Relaxed structures from a DFT study of CCCCC adsorbed on Ru/Si-terminated CsCl-type RuSi(110)

They can include metastable forms and reference structures, such as a clean host or a free molecule. Learned potentials proposed many of the starting structures, and made any amorphous part.

A slab (C5Ru32Si32), relaxed in rev-vdW-DF2 with the first 32 atoms held:
69
Lattice="10.1525 0 0 -3.3842 9.5719 0 0 0 22.5" pbc="T T F"
Ru 0.846 1.196 6
Si 3.384 1.196 6
Ru 5.922 1.196 6
Si 8.46 1.196 6
Si 0 3.59 6
Ru 2.538 3.59 6
Si 5.076 3.59 6
Ru 7.614 3.59 6
Ru -0.846 5.982 6
Si 1.692 5.982 6
Ru 4.23 5.982 6
Si 6.768 5.982 6
Si -1.692 8.375 6
Ru 0.846 8.375 6
Si 3.384 8.375 6
Ru 5.922 8.375 6
Si 0 0 8.072
Ru 2.538 0 8.072
Si 5.076 0 8.072
Ru 7.614 0 8.072
Ru -0.846 2.393 8.072
Si 1.692 2.393 8.072
Ru 4.23 2.393 8.072
Si 6.768 2.393 8.072
Si -1.692 4.786 8.072
Ru 0.846 4.786 8.072
Si 3.384 4.786 8.072
Ru 5.922 4.786 8.072
Ru -2.538 7.179 8.072
Si 0 7.179 8.072
Ru 2.538 7.179 8.072
Si 5.076 7.179 8.072
Ru 0.865 1.198 10.125
Ru 5.933 1.192 10.091
Ru 7.615 3.59 10.061
Ru -0.856 5.987 10.092
Ru 4.211 5.981 10.125
Ru 0.846 8.376 10.09
Ru 5.922 8.376 10.087
Si 3.412 1.194 10.182
Si 8.447 1.189 10.167
Si -0.041 3.602 10.162
Ru 2.538 3.59 10.174
Si 5.117 3.577 10.162
Si 1.664 5.985 10.182
Si 6.782 5.99 10.167
Si -1.696 8.368 10.171
Si 3.388 8.382 10.171
Ru 9.224 2.383 12.109
Ru 6.004 4.796 12.11
Ru 7.6 7.211 12.127
Ru 4.244 9.54 12.127
Si 0.023 0.013 12.246
Ru 2.649 0.042 12.172
Ru 4.316 2.318 12.168
Si 1.471 2.48 12.192
Si 3.605 4.698 12.192
Ru 0.76 4.861 12.168
Ru 2.428 7.137 12.172
Si 5.053 7.165 12.246
Si 6.747 2.388 12.338
Si -1.671 4.791 12.338
Si -0.075 7.261 12.255
Si 1.767 9.49 12.255
C 2.635 1.623 13.511
C 2.441 5.556 13.512
C 2.658 2.451 14.536
C 2.417 4.728 14.536
C 2.537 3.589 15.158

A slab (C5Ru32Si32), relaxed in rev-vdW-DF2 with the first 32 atoms held:
69
Lattice="10.1525 0 0 -3.3842 9.5719 0 0 0 22.5" pbc="T T F"
Ru 0.846 1.196 6
Si 3.384 1.196 6
Ru 5.922 1.196 6
Si 8.46 1.196 6
Si 0 3.59 6
Ru 2.538 3.59 6
Si 5.076 3.59 6
Ru 7.614 3.59 6
Ru -0.846 5.982 6
Si 1.692 5.982 6
Ru 4.23 5.982 6
Si 6.768 5.982 6
Si -1.692 8.375 6
Ru 0.846 8.375 6
Si 3.384 8.375 6
Ru 5.922 8.375 6
Si 0 0 8.072
Ru 2.538 0 8.072
Si 5.076 0 8.072
Ru 7.614 0 8.072
Ru -0.846 2.393 8.072
Si 1.692 2.393 8.072
Ru 4.23 2.393 8.072
Si 6.768 2.393 8.072
Si -1.692 4.786 8.072
Ru 0.846 4.786 8.072
Si 3.384 4.786 8.072
Ru 5.922 4.786 8.072
Ru -2.538 7.179 8.072
Si 0 7.179 8.072
Ru 2.538 7.179 8.072
Si 5.076 7.179 8.072
Ru 0.825 1.208 10.072
Ru 5.892 1.205 10.126
Si 8.464 1.208 10.144
Ru 2.576 3.573 10.112
Ru 7.612 3.573 10.063
Ru -0.851 6.023 10.111
Ru 4.261 5.958 10.078
Si 3.416 8.359 10.141
Ru 5.941 8.351 10.074
Si 3.361 1.199 10.17
Si -0.025 3.601 10.176
Si 5.083 3.584 10.169
Si 6.775 5.94 10.174
Si 1.717 5.959 10.151
Si -1.726 8.364 10.207
Ru 0.82 8.42 10.198
Ru 7.667 0.015 12.081
Ru 9.269 2.42 12.139
Ru 5.934 4.704 12.117
Ru 0.84 4.775 12.107
Ru 2.644 7.136 12.095
Si 10.072 0.033 12.244
Ru 2.303 0.111 12.173
Ru 4.118 2.301 12.216
Si 6.771 2.382 12.243
Si 1.601 2.455 12.248
Si 0.241 7.1 12.219
Si 5.084 7.204 12.243
Ru 7.488 7.171 12.178
Si 3.382 4.737 12.302
Si 1.936 9.511 12.253
Si -1.662 4.704 12.635
C 4.006 0.705 13.522
C -0.617 8.075 13.765
C -1.979 5.924 14.006
C -1.576 7.133 14.148
C -0.053 9.288 14.082

A slab (C5Ru32Si32), relaxed in rev-vdW-DF2 with the first 32 atoms held:
69
Lattice="10.1525 0 0 -3.3842 9.5719 0 0 0 22.5" pbc="T T F"
Ru 0.846 1.196 6
Si 3.384 1.196 6
Ru 5.922 1.196 6
Si 8.46 1.196 6
Si 0 3.59 6
Ru 2.538 3.59 6
Si 5.076 3.59 6
Ru 7.614 3.59 6
Ru -0.846 5.982 6
Si 1.692 5.982 6
Ru 4.23 5.982 6
Si 6.768 5.982 6
Si -1.692 8.375 6
Ru 0.846 8.375 6
Si 3.384 8.375 6
Ru 5.922 8.375 6
Si 0 0 8.072
Ru 2.538 0 8.072
Si 5.076 0 8.072
Ru 7.614 0 8.072
Ru -0.846 2.393 8.072
Si 1.692 2.393 8.072
Ru 4.23 2.393 8.072
Si 6.768 2.393 8.072
Si -1.692 4.786 8.072
Ru 0.846 4.786 8.072
Si 3.384 4.786 8.072
Ru 5.922 4.786 8.072
Ru -2.538 7.179 8.072
Si 0 7.179 8.072
Ru 2.538 7.179 8.072
Si 5.076 7.179 8.072
Ru 0.842 1.189 10.096
Ru 5.91 1.212 10.079
Ru 2.544 3.592 10.102
Ru 7.625 3.584 10.125
Ru -0.818 5.964 10.111
Ru 4.235 5.988 10.143
Ru 0.832 8.383 10.076
Ru 5.895 8.372 10.138
Si 3.391 1.191 10.179
Si 8.453 1.195 10.16
Si 0.035 3.565 10.195
Si 5.063 3.586 10.162
Si 1.694 5.986 10.16
Si 6.74 6.008 10.162
Si -1.694 8.389 10.154
Si 3.352 8.394 10.166
Ru 7.572 0.075 12.115
Ru 4.261 2.406 12.124
Si -1.691 4.818 12.096
Ru -2.494 7.145 12.131
Ru 2.443 7.177 12.114
Ru -0.852 9.534 12.121
Si 5.05 0.005 12.211
Si 1.777 2.32 12.2
Ru -0.749 2.354 12.195
Ru 0.91 4.687 12.216
Ru 5.982 4.777 12.176
Si 6.821 2.446 12.302
Si 3.408 4.815 12.282
Si 6.738 9.535 12.293
Si -0.045 7.111 12.351
Si 4.841 7.349 12.381
C 6.039 6.562 13.489
C -0.634 4.05 13.556
C 6.688 5.657 14.213
C -1.46 4.48 14.491
C 7.61 5.04 14.944

A slab (C5Ru32Si32), relaxed in rev-vdW-DF2 with the first 32 atoms held:
69
Lattice="10.1525 0 0 -3.3842 9.5719 0 0 0 22.5" pbc="T T F"
Ru 0.846 1.196 6
Si 3.384 1.196 6
Ru 5.922 1.196 6
Si 8.46 1.196 6
Si 0 3.59 6
Ru 2.538 3.59 6
Si 5.076 3.59 6
Ru 7.614 3.59 6
Ru -0.846 5.982 6
Si 1.692 5.982 6
Ru 4.23 5.982 6
Si 6.768 5.982 6
Si -1.692 8.375 6
Ru 0.846 8.375 6
Si 3.384 8.375 6
Ru 5.922 8.375 6
Si 0 0 8.072
Ru 2.538 0 8.072
Si 5.076 0 8.072
Ru 7.614 0 8.072
Ru -0.846 2.393 8.072
Si 1.692 2.393 8.072
Ru 4.23 2.393 8.072
Si 6.768 2.393 8.072
Si -1.692 4.786 8.072
Ru 0.846 4.786 8.072
Si 3.384 4.786 8.072
Ru 5.922 4.786 8.072
Ru -2.538 7.179 8.072
Si 0 7.179 8.072
Ru 2.538 7.179 8.072
Si 5.076 7.179 8.072
Ru 0.844 1.205 10.101
Ru 5.93 1.194 10.088
Si 0.059 3.573 10.149
Ru 2.554 3.593 10.067
Ru -0.846 6.005 10.098
Ru 4.223 5.995 10.071
Ru 0.849 8.371 10.086
Ru 5.967 8.371 10.123
Si 3.373 1.179 10.154
Si 8.464 1.176 10.157
Si 5.059 3.592 10.193
Ru 7.611 3.613 10.174
Si 1.705 5.99 10.151
Si 6.738 5.981 10.177
Si -1.684 8.377 10.192
Si 3.373 8.365 10.17
Ru 7.61 0.026 12.123
Ru 4.168 2.342 12.114
Ru 9.273 2.336 12.137
Si -1.445 4.745 12.105
Ru 0.93 4.8 12.1
Ru 2.517 7.167 12.122
Ru -0.84 9.54 12.133
Si 1.641 2.355 12.248
Ru 5.774 4.889 12.159
Ru 7.55 7.045 12.225
Si 5.008 7.249 12.199
Si 6.563 2.367 12.311
Si 3.389 4.772 12.315
Si 0.002 7.172 12.283
Si 1.72 9.571 12.313
Si -3.251 9.357 12.573
C 7.512 5.447 13.576
C 9.133 0.733 13.674
C 7.703 2.832 13.813
C 7.587 4.232 14.014
C 8.593 1.822 14.177

A slab (C5Ru32Si32), relaxed in rev-vdW-DF2 with the first 32 atoms held:
69
Lattice="10.1525 0 0 -3.3842 9.5719 0 0 0 22.5" pbc="T T F"
Ru 0.846 1.196 6
Si 3.384 1.196 6
Ru 5.922 1.196 6
Si 8.46 1.196 6
Si 0 3.59 6
Ru 2.538 3.59 6
Si 5.076 3.59 6
Ru 7.614 3.59 6
Ru -0.846 5.982 6
Si 1.692 5.982 6
Ru 4.23 5.982 6
Si 6.768 5.982 6
Si -1.692 8.375 6
Ru 0.846 8.375 6
Si 3.384 8.375 6
Ru 5.922 8.375 6
Si 0 0 8.072
Ru 2.538 0 8.072
Si 5.076 0 8.072
Ru 7.614 0 8.072
Ru -0.846 2.393 8.072
Si 1.692 2.393 8.072
Ru 4.23 2.393 8.072
Si 6.768 2.393 8.072
Si -1.692 4.786 8.072
Ru 0.846 4.786 8.072
Si 3.384 4.786 8.072
Ru 5.922 4.786 8.072
Ru -2.538 7.179 8.072
Si 0 7.179 8.072
Ru 2.538 7.179 8.072
Si 5.076 7.179 8.072
Ru -0.87 5.976 10.048
Ru 5.909 1.2 10.108
Si -0.067 3.599 10.136
Ru 2.528 3.579 10.112
Ru 7.593 3.592 10.057
Ru 4.234 5.995 10.085
Ru 0.864 8.382 10.107
Ru 5.943 8.383 10.109
Ru 0.873 1.18 10.152
Si 3.402 1.185 10.207
Si 8.428 1.189 10.163
Si 5.091 3.575 10.155
Si 1.679 6.031 10.176
Si 6.784 5.991 10.163
Si 3.394 8.371 10.193
Si -1.657 8.361 10.251
Ru 9.178 2.398 12.096
Si 1.422 2.497 12.147
Si 3.533 4.729 12.095
Ru 5.976 4.778 12.112
Ru 0.864 4.857 12.091
Ru 4.219 9.563 12.132
Ru 4.257 2.346 12.19
Si -1.625 4.864 12.2
Ru 2.603 7.039 12.231
Ru -2.533 7.19 12.171
Si 1.729 9.41 12.248
Si -0.009 0.027 12.26
Ru 2.651 0.011 12.301
Si 6.69 2.34 12.324
Si 5.081 7.176 12.306
Si -0.332 7.411 13.178
C 2.604 1.81 13.533
C 1.104 6.363 13.688
C 1.491 5.163 14.204
C 2.393 2.831 14.371
C 1.998 4.042 14.669
